Relaxed structures: amorphous Al36Ba25Zn25Si14 oxide

A learned potential made each cell by melting and quenching, and DFT then relaxed it at 0 K.

A cell of the glass, with its volume free (Al16Ba11O58Si6Zn11), relaxed in r2SCAN+rVV10:
102
Lattice="11.4803 0 0 0 11.4803 0 0 0 11.4803" pbc="T T T"
Al 8.736 1.339 0.013
Si 11.192 8.618 0.223
Ba 6.378 7.162 0.347
O 8.089 2.892 0.379
O 8.782 5.791 0.446
O 11.349 10.201 0.576
Al 9.227 4.13 0.747
O 3.921 7.976 0.762
O 2.3 5.88 1.079
O 3.222 0.319 1.158
O 8.909 0.325 1.415
O 6.096 0.405 1.355
Ba 5.334 3.148 1.636
O 0.023 7.749 1.567
O 0.653 1.268 1.731
Si 3.324 6.886 1.814
Zn 10.669 11.34 2.126
Ba 0.836 3.982 2.282
Al 7.493 0.463 2.442
Al 2.288 1.142 2.424
O 4.605 6.003 2.395
Ba 4.524 9.917 2.397
O 9.576 4.032 2.467
O 3.142 2.582 2.921
Ba 9.327 6.698 2.891
O 2.574 7.703 3.044
O 6.752 7.747 2.977
O 7.027 4.863 3.172
Al 0.79 7.53 3.2
O 7.401 2.011 3.261
Al 8.227 3.552 3.474
Al 5.965 6.223 3.499
O 7.382 10.63 3.554
O 0.193 5.995 3.805
O 2.07 0.187 3.875
O 10.439 0.063 4.012
Al 7.032 9.055 4.19
O 0.196 8.78 4.255
Al 0.491 0.754 4.597
Zn 10.137 9.74 4.802
O 0.63 2.465 4.933
O 5.403 9.281 4.851
O 8.538 8.524 4.996
O 8.721 3.636 5.152
O 5.678 6.272 5.207
Ba 3.14 2.379 5.547
Ba 2.45 9.454 5.467
Ba 8.098 0.969 5.705
Zn 7.247 4.593 5.914
Ba 11.1 4.592 6.096
O 0.717 11.269 6.054
Zn 5.337 7.998 6.233
O 5.637 3.535 6.313
Zn 4.54 5.31 6.344
Zn 8.906 7.66 6.651
O 9.751 10.476 6.74
O 2.741 5.057 6.934
O 3.497 7.6 6.918
O 8.074 5.952 6.982
Si 11.233 10.787 7.251
O 0.98 6.872 7.636
O 3.374 11.026 7.609
Si 2.564 6.5 7.716
O 6.462 0.409 7.838
O 6.386 8.136 7.818
O 0.6 9.613 8.033
O 8.882 1.66 8.125
Al 5.44 3.635 8.104
O 5.51 5.402 8.214
Al 6.905 6.479 8.214
O 9.873 7.984 8.23
O 11.44 0.557 8.303
Zn 4.66 0.789 8.27
O 3.911 2.684 8.275
Zn 1.846 11.449 8.546
Al 0.074 7.984 8.645
O 11.076 3.375 8.771
Al 7.331 1.518 8.88
Al 10.378 1.792 8.938
Ba 8.17 9.685 9.086
O 6.541 2.979 9.21
O 3.059 6.669 9.265
Ba 4.191 8.998 9.314
Zn 2.841 3.453 9.625
O 10.641 5.849 9.712
O 7.71 6.815 9.71
Si 11.331 4.411 10.005
O 1.46 4.6 10.108
O 1.979 0.618 10.332
O 4.608 0.285 10.379
O 7.522 0.577 10.409
O 0.672 8.109 10.41
Al 9.272 6.659 10.452
O 10.228 1.235 10.591
Zn 1.915 6.463 10.781
O 6.212 9.575 10.979
Si 3.343 0.992 11.163
O 3.512 2.589 11.249
O 9.682 8.263 11.154
Al 6.132 11.28 11.204
Zn 0.362 0.546 11.4
O 10.787 3.88 11.436

A cell of the glass, with its volume free (Al16Ba11O58Si6Zn11), relaxed in r2SCAN+rVV10:
102
Lattice="11.3885 0 0 0 11.3885 0 0 0 11.3885" pbc="T T T"
Al 7.71 0.527 0.06
O 5.88 8.561 0.158
O 6.008 0.753 0.353
O 3.071 10.42 0.647
Zn 5.231 10.388 0.557
Al 3.55 4.523 0.776
O 9.578 5.529 0.819
Zn 4.925 2.138 0.987
Al 7.873 6.134 1.038
O 1.242 0.94 1.058
O 8.252 7.837 1.081
Zn 0.607 2.813 1.209
O 4.419 6.202 1.329
Al 10.991 6.593 1.271
O 8.39 0.957 1.622
O 2.008 4.423 1.671
O 10.958 8.316 1.682
Si 2.43 0.082 1.766
Ba 2.417 7.916 2.001
O 4.679 3.772 2.107
O 3.683 1.031 2.225
Ba 10.529 10.751 2.328
O 7.13 5.463 2.465
O 6.1 10.343 2.502
Al 5.388 5.357 2.552
Al 7.299 0.26 2.854
O 0.039 6.058 2.925
O 11.301 3.118 2.965
O 1.815 10.651 3.024
Ba 8.667 3.251 3.109
Al 0.947 4.555 3.095
O 4.601 8.307 3.375
O 6.281 1.521 3.507
Zn 10.583 7.877 3.592
Al 4.614 1.07 3.727
Si 5.397 9.608 3.804
O 8.483 10.91 3.89
Zn 3.617 3.863 4.04
O 4.782 5.44 4.208
O 4.442 10.819 4.434
O 8.907 7.969 4.467
O 1.825 4.332 4.587
O 2.155 7.696 4.655
O 11.179 9.432 4.701
Zn 1.72 9.547 4.789
O 3.773 2.066 4.885
Zn 3.972 7.189 4.913
Al 8.208 9.53 4.901
O 6.469 9.242 4.956
Ba 0.971 1.833 5.183
Ba 7.107 6.392 5.317
O 7.81 3.982 5.352
O 9.957 2.138 5.785
Zn 3.971 0.034 6.295
Ba 1.068 6.159 6.318
Zn 10.295 8.846 6.341
Al 9.023 3.426 6.45
O 2.31 10.498 6.498
Ba 5.686 2.949 6.553
O 4.865 7.277 6.594
O 8.557 9.742 6.608
O 10.054 4.747 6.978
O 5.5 0.393 7.265
O 10.228 7.272 7.471
Ba 9.477 0.447 7.616
O 0.735 0.796 7.72
Ba 6.193 9.345 7.778
O 0.01 9.678 7.761
Si 1.283 10.661 7.801
O 8.169 2.828 7.912
Si 9.538 5.907 7.979
O 7.894 5.989 8.041
Al 4.283 6.408 8.007
O 4.755 4.739 8.074
O 2.545 6.621 8.259
O 3.663 2.339 8.583
Zn 4.836 0.89 9.063
O 5.396 7.137 9.23
O 1.96 10.361 9.281
Si 7.687 2.74 9.477
Al 4.422 3.709 9.512
O 10.116 5.714 9.482
Al 7.054 6.564 9.465
O 6.069 2.84 9.563
O 7.914 8.098 9.838
O 4.704 10.519 9.839
O 8.18 1.232 9.928
Ba 1.615 1.845 9.878
Ba 10.677 8.353 9.893
Zn 2.162 6.477 10.107
Al 3.227 9.739 10.331
O 8.405 3.79 10.451
O 3.818 5.341 10.52
Al 9.96 4.504 10.748
O 3.345 8.046 10.789
O 11.231 3.369 10.969
Al 4.869 6.958 11.044
O 3.73 3.021 11.141
O 6.7 5.987 11.092
O 0.72 6.632 11.321
Si 7.505 8.697 11.337
O 8.086 10.207 11.308

A cell of the glass, with its volume free (Al16Ba11O58Si6Zn11), relaxed in r2SCAN+rVV10:
102
Lattice="11.5969 0 0 0 11.5969 0 0 0 11.5969" pbc="T T T"
O 1.042 3.705 0.003
Al 11.069 2.919 0.105
O 4.542 7.1 0.066
O 8.126 6.697 0.178
Al 5.064 5.45 0.362
O 3.882 4.174 0.545
O 11.092 6.861 0.517
O 2.473 8.894 0.461
O 0.178 10.198 0.523
O 11.128 1.274 0.62
Zn 9.595 5.638 0.649
Ba 4.577 10.782 0.802
O 10.186 3.966 1.211
O 7.192 10.435 1.253
Ba 6.351 2.872 1.446
Si 1.369 9.633 1.42
Zn 3.209 7.369 1.518
Zn 2.284 4.108 1.561
O 1.791 6.068 1.755
O 5.848 5.462 1.933
Al 0.292 6.946 2.08
Ba 6.895 7.956 2.076
O 2.106 10.831 2.214
O 0.763 8.583 2.534
O 8.278 1.472 2.681
Al 7.346 11.502 2.653
O 5.709 0.504 2.913
Zn 11.127 4.074 2.951
Ba 10.588 0.28 3.068
O 1.296 3.397 3.085
O 4.289 7.639 3.053
Zn 4.521 5.737 3.284
O 10.954 6.261 3.371
O 3.102 1.283 3.766
O 9.433 4.148 3.903
O 8.067 10.545 3.933
Al 2.295 11.269 3.9
Al 8.413 2.668 4.032
O 3.923 4.023 4.144
O 8.053 6.586 4.073
Al 4.682 0.558 4.286
Al 2.498 2.878 4.261
O 6.784 3.258 4.276
Al 9.604 5.803 4.422
O 3.838 10.571 4.484
Zn 4.298 8.704 4.601
O 0.838 11.038 4.778
O 6.395 8.434 4.948
Al 5.481 4.045 5.041
O 9.486 1.869 5.15
O 5.691 5.843 5.14
Si 6.931 6.894 5.195
Ba 0.261 8.45 5.259
Al 7.703 9.717 5.404
O 9.143 8.793 5.836
O 5.079 1.053 5.856
O 1.942 2.631 5.897
O 10.064 6.418 6.007
O 3.25 8.107 6.054
O 5.048 3.684 6.719
O 7.573 6.835 6.697
Al 9.164 2.309 6.802
Si 9.133 7.48 6.852
O 7.037 10.389 6.859
Zn 3.041 3.615 6.957
Al 5.724 2.075 7.091
O 7.44 2.111 7.078
Ba 0.663 0.461 7.364
O 1.391 6.912 7.444
Si 2.434 8.178 7.446
Ba 4.546 10.534 7.544
O 9.684 3.757 7.62
O 1.515 9.509 7.576
Zn 7.906 0.216 7.67
O 9.783 0.915 7.696
Ba 5.204 6.066 8.1
O 9.59 7.896 8.304
O 2.756 4.579 8.501
O 5.032 1.45 8.566
O 3.6 8.145 8.603
Al 1.407 5.676 8.689
Si 10.025 4.248 9.098
O 11.411 5.094 9.162
O 6.968 7.15 9.46
O 7.617 0.633 9.622
Zn 9.498 1.095 9.665
O 8.826 5.116 9.831
Ba 11.451 8.573 9.797
Al 5.893 0.704 9.937
O 5.449 10.586 9.944
O 1.352 0.526 10.016
O 10.226 2.929 10.109
O 1.756 6.651 10.124
O 10.306 10.993 10.099
Ba 7.837 9.58 10.206
Ba 3.049 2.477 10.289
Si 7.543 6.004 10.399
Zn 3.263 7.824 10.446
O 6.3 4.968 10.755
Al 0.047 0.037 11.062
O 5.204 1.402 11.372
Zn 0.855 5.592 11.395

A cell of the glass, with its volume free (Al16Ba11O58Si6Zn11), relaxed in r2SCAN+rVV10:
102
Lattice="11.4685 0 0 0 11.4685 0 0 0 11.4685" pbc="T T T"
O 3.092 7.397 0.086
Al 8.522 6.377 0.252
O 11.402 8.348 0.255
Zn 7.146 4.06 0.468
O 3.876 9.858 0.512
Al 2.648 5.848 0.849
O 6.814 5.879 0.788
O 6.556 10.433 1.01
Ba 11.348 10.796 0.99
O 7.928 7.953 1.107
Al 8.124 9.646 1.064
O 0.988 5.882 1.311
Si 3.658 8.406 1.251
O 3.432 2.461 1.514
Ba 10.859 3.812 1.495
O 9.795 6.278 1.57
Al 11.347 7.191 1.555
O 5.013 7.8 1.749
O 7.583 2.75 1.753
Al 6.587 7.235 2.053
O 3.528 5.483 2.333
O 2.483 8.64 2.28
O 8.87 10.248 2.535
O 0.881 1.196 2.744
O 9.86 1.509 2.913
Al 2.338 2.173 2.858
O 0.032 8.066 3.121
Al 8.181 1.931 3.202
Ba 5.339 3.094 3.3
O 1.738 3.791 3.417
Zn 9.114 6.18 3.443
O 6.676 8.937 3.428
O 7.101 6.368 3.548
O 6.996 0.704 3.558
Si 2.724 5.082 3.664
Al 1.703 8.217 3.746
Al 7.444 10.5 3.705
Si 11.126 0.994 3.841
Zn 10.055 9.241 3.829
O 3.36 1.426 4.07
O 11.044 10.891 4.226
O 10.407 5.014 4.253
O 1.984 6.469 4.261
Al 7.335 7.819 4.582
Zn 2.979 11.133 4.609
O 8.168 2.889 4.681
O 9.103 7.782 4.676
O 3.783 4.601 4.795
O 2.236 9.425 4.868
Zn 9.985 3.351 4.999
O 11.27 1.929 5.167
Zn 0.248 5.986 5.16
O 7.834 10.317 5.435
O 6.664 7.862 6.205
Ba 4.279 6.61 6.279
O 2.967 0.214 6.51
Ba 2.65 2.934 6.533
O 0.222 7.452 6.48
Ba 7.612 1.246 6.622
Al 6.89 9.551 6.723
Ba 0.505 10.359 6.664
O 5.42 10.481 6.833
O 1.037 5.075 6.946
Ba 9.191 7.148 7.347
Si 4.305 0.035 7.423
O 5.048 1.499 7.619
Si 1.037 6.601 7.651
O 9.938 0.279 7.826
O 4.574 4.709 7.858
O 2.448 7.284 8.006
O 9.224 4.705 8.102
O 7.887 9.488 8.169
Zn 11.128 4.397 8.387
O 0.217 2.524 8.75
Zn 5.051 3.158 8.828
O 11.053 9.125 8.835
O 3.659 10.932 8.811
Al 10.167 1.564 8.943
O 0.101 6.305 8.983
Zn 9.551 10.279 9.019
O 8.608 2.302 9.077
Al 8.345 4.01 9.454
Ba 2.03 9.053 9.843
O 3.61 2.343 9.982
O 6.608 3.821 9.981
Ba 5.081 6.205 9.994
Zn 7.584 8.772 9.961
Al 3.556 0.605 10.137
O 8.702 7.183 10.116
Zn 10.625 7.701 10.101
Al 0.786 1.769 10.333
O 5.736 8.994 10.369
O 1.844 0.366 10.578
O 10.619 1.113 10.623
O 5.147 0.238 10.817
O 8.922 4.631 11.044
O 8.814 10.169 10.978
Ba 7.604 1.114 11.155
O 3.401 4.796 11.178
O 1.232 3.02 11.414
Al 2.987 3.151 11.436
Si 5.374 10.201 11.396

A cell of the glass, with its volume free (Al16Ba11O58Si6Zn11), relaxed in r2SCAN+rVV10:
102
Lattice="11.5302 0 0 0 11.5302 0 0 0 11.5302" pbc="T T T"
O 1.543 2.384 0.107
Zn 2.852 9.629 0.187
O 4.549 3.901 0.505
O 3.772 11.264 0.715
O 6.585 7.413 0.77
Ba 10.437 1.372 0.879
Zn 8.637 4.261 0.851
O 4.147 8.175 0.879
Zn 2.611 1.111 0.972
Zn 6.087 2.822 1.056
Al 9.339 9.43 1.148
O 10.951 10.179 1.111
O 9.068 6.101 1.168
O 8.381 10.861 1.166
Zn 2.848 3.715 1.401
O 6.1 0.951 1.642
O 1.841 9.101 1.752
O 1.207 0.133 2.193
O 9.761 3.552 2.246
O 2.304 5.405 2.154
Si 0.65 10.098 2.181
Al 7.52 0.227 2.381
Ba 5.318 5.774 2.464
O 9.219 8.387 2.529
O 6.871 3.567 2.71
Si 8.986 6.807 2.654
O 2.663 2.356 2.771
Ba 4.653 10.018 2.782
O 8.694 1.296 3.12
Al 8.437 3.016 3.293
Ba 0.398 4.303 3.513
O 7.613 6.419 3.491
Al 1.695 1.135 3.578
O 0.199 9.69 3.664
O 6.92 10.821 3.727
O 10.002 6.108 3.78
Ba 1.692 7.676 4.116
O 0.148 1.69 4.183
Ba 4.959 2.475 4.536
O 2.937 0.456 4.593
Al 8.529 5.652 4.801
Ba 9.896 10.871 4.776
O 8.497 3.854 4.967
O 5.259 5.113 4.999
O 3.316 9.419 4.999
Al 6.803 11.202 5.428
O 7.311 1.337 5.744
Si 3.486 10.872 5.659
O 5.093 11.222 5.811
Al 0.051 1.84 5.934
O 3.059 6.186 6.114
O 8.643 6.705 6.209
O 7.804 9.978 6.189
O 1.23 3.024 6.288
Al 8.302 2.635 6.365
Si 4.426 5.291 6.352
O 0.322 6.89 6.407
O 0.188 0.217 6.533
O 9.988 2.189 6.642
O 3.899 3.775 6.785
Al 8.04 8.41 6.927
Al 10.255 6.911 7.117
O 2.919 11.158 7.151
Al 1.791 6.495 7.283
Al 2.311 3.524 7.517
O 5.233 5.753 7.698
O 9.624 8.435 7.694
Al 1.288 11.263 7.776
O 7.718 3.252 7.899
O 6.634 8.226 7.893
O 1.528 5.006 8.211
O 0.834 9.621 8.153
O 10.215 5.542 8.259
Zn 10.377 1.841 8.525
Zn 8.438 4.827 8.558
O 2.35 7.509 8.56
Ba 5.148 10.356 8.567
Al 6.066 6.854 8.758
O 2.729 2.67 8.977
O 0.782 0.639 9.213
Al 0.024 4.858 9.194
Si 1.738 8.838 9.237
Ba 5.231 3.462 9.402
O 11.455 3.15 9.459
Ba 10.184 10.151 9.478
O 7.411 6.027 9.58
O 2.943 9.751 9.817
O 5.965 1.01 9.873
O 9.43 0.993 9.905
Al 1.355 2.157 9.901
Zn 7.72 1.652 10.055
O 5.045 7.347 10.096
O 0.807 8.456 10.516
O 0.135 5.647 10.727
Zn 10.88 7.28 11.019
O 5.913 9.7 11.031
Ba 2.624 6.297 11.193
Zn 8.036 6.95 11.152
O 9.364 8.405 11.213
O 7.577 3.219 11.256
Si 5.465 8.208 11.437
Zn 5.567 0.051 11.504

A cell of the glass, with its volume free (Al14Ba11O57Si7Zn11), relaxed in r2SCAN+rVV10:
100
Lattice="11.2954 0 0 0 11.2954 0 0 0 11.2954" pbc="T T T"
Ba 4.346 9.396 0.001
Zn 2.542 1.947 0.243
O 10.761 3.966 0.211
Al 8.959 10.479 0.188
Al 10.875 5.803 0.426
O 5.16 2.192 0.469
O 8.072 3.039 0.462
O 10.657 9.847 0.573
O 1.259 0.653 0.909
O 8.134 8.779 0.902
O 5.387 4.715 1.213
Si 5.329 6.369 1.344
Zn 2.195 7.51 1.286
Zn 10.139 8.069 1.291
Zn 6.785 1.099 1.354
O 3.002 3.365 1.4
Al 9.408 3.65 1.366
O 8.43 0.111 1.64
Si 4.621 3.294 1.57
Al 0.661 10.474 1.622
O 0.478 6.741 1.657
O 9.508 5.373 1.768
O 1.988 9.361 1.883
O 3.855 6.645 2.014
O 5.474 11.044 2.023
Al 7.635 8.112 2.443
O 6.38 6.86 2.516
O 9.861 2.916 2.89
O 4.908 2.836 3.072
Ba 1.124 4.083 3.156
O 9.19 7.656 3.158
O 0.033 10.749 3.243
Zn 9.446 11.212 3.195
Ba 3.046 0.489 3.287
Si 5.782 10.294 3.426
Al 9.533 5.939 3.451
O 7.09 9.362 3.498
O 4.47 9.306 3.607
Zn 4.637 6.332 3.848
Ba 0.668 8.301 4.084
O 7.265 2.426 4.213
Al 8.878 3.163 4.32
O 11.04 5.861 4.3
O 8.4 4.917 4.381
Al 5.642 3.16 4.69
O 5.8 11.255 4.722
O 1.8 2.142 4.789
O 5.62 4.999 4.803
O 3.197 7.326 4.76
Si 3.754 8.851 5.039
O 9.067 11.055 5.045
Zn 7.52 0.856 5.303
O 2.554 9.925 5.285
O 4.316 2.366 5.607
O 9.743 2.683 5.76
Al 7.253 5.072 5.767
Si 2.769 2.792 5.949
Ba 0.005 0.685 6.004
O 2.507 4.375 6.013
Ba 7.559 9.224 6.083
O 4.828 8.792 6.24
O 6.653 3.511 6.484
O 7.008 6.692 6.527
Ba 0.204 5.548 6.765
Ba 4.174 6.187 7.034
Ba 4.383 11.282 7.044
O 8.725 5.11 7.078
O 7.096 0.606 7.27
O 2.4 1.922 7.313
O 9.43 7.686 7.393
Zn 9.403 3.313 7.538
Si 8.281 6.574 7.636
Al 6.774 2.291 7.755
O 1.746 6.991 8.247
O 10.963 3.805 8.455
O 0.892 0.054 8.826
O 5.37 2.326 8.768
Al 2.072 1.357 8.921
O 8.101 2.741 8.86
O 7.593 6.594 9.095
Zn 7.2 10.776 9.089
Ba 11.209 8.805 9.226
O 5.304 10.711 9.366
O 3.615 5.554 9.488
Si 2.281 6.427 9.689
O 8.559 9.697 9.844
Al 0.374 3.897 9.985
Ba 6.069 4.665 9.975
O 3.391 0.949 10.053
Al 5.181 1.164 10.077
O 1.331 2.475 10.07
Al 8.327 1.95 10.42
O 1.039 5.506 10.386
Zn 0.143 0.743 10.544
Zn 8.124 7.791 10.473
O 9.584 0.763 10.605
O 6.945 0.862 10.582
O 2.4 7.741 10.66
O 9.995 7.057 10.859
O 5.696 7.079 11.267
